Crystal record: La2CuAl6Si4 (R-3m)

The starting structure is a guess, made by putting other elements into another crystal's structure, and relaxing or resizing it with learned potentials.

Method
Structure relaxed by r2SCAN in our DFT code. Relaxed separately: PBEsol (our DFT code) and the machine-learned potential PET-OMAD-S.

Computing times, on virtual CPUs of a shared Intel Xeon server
Method | k-points | One run
r2SCAN (our DFT code) | 9×9×9 | 1.9 min on 4 CPUs
r2SCAN (VASP) | 9×9×9 | not given
PBEsol (our DFT code) | 9×9×9 | 1.7 min on 6 CPUs
HSE06 (our DFT code) | 9×9×9 | 3 min on 16 CPUs
HSEsol (our DFT code) | 9×9×9 | 2.2 min on 16 CPUs
PET-OMAD-S | n/a | under 1 s on 1 CPU
One run is the wall time to compute the 13-atom cell from scratch, at fixed geometry with those k-points, plus any analysis of its bands, orbitals and charges, which differs between methods.

The density of states is a broadened average over interpolated bands, and can be 20% or more from the value at the Fermi level itself.

Structure
The crystal is trigonal, R-3m (No. 166, hexagonal axes), with a = 4.169 Å, c = 52.647 Å. Its sites are Al 6c (0, 0, 0.0468), 6c (0, 0, 0.1844), 6c (0, 0, 0.3201); Si 6c (0, 0, 0.1361), 6c (0, 0, 0.2709); Cu 3a (0, 0, 0); La 6c (0, 0, 0.4320).

Properties
Property | Method and value
Formation energy (eV/atom) | r2SCAN gives −0.411, PBEsol gives −0.371, PET-OMAD-S gives −0.351
Volume per atom (Å³) | r2SCAN gives 20.32, PBEsol gives 19.90, PET-OMAD-S gives 19.81
Bulk modulus (GPa) | PET-OMAD-S gives 76
Density of states within 0.4 eV of E_F (states/eV per atom) | r2SCAN gives 0.26, PBEsol gives 0.30

It has no band gap in r2SCAN. It has none in HSE06 or HSEsol either.

Stability
At 0 K, PET-OMAD-S finds no imaginary vibration in a supercell of 52 atoms.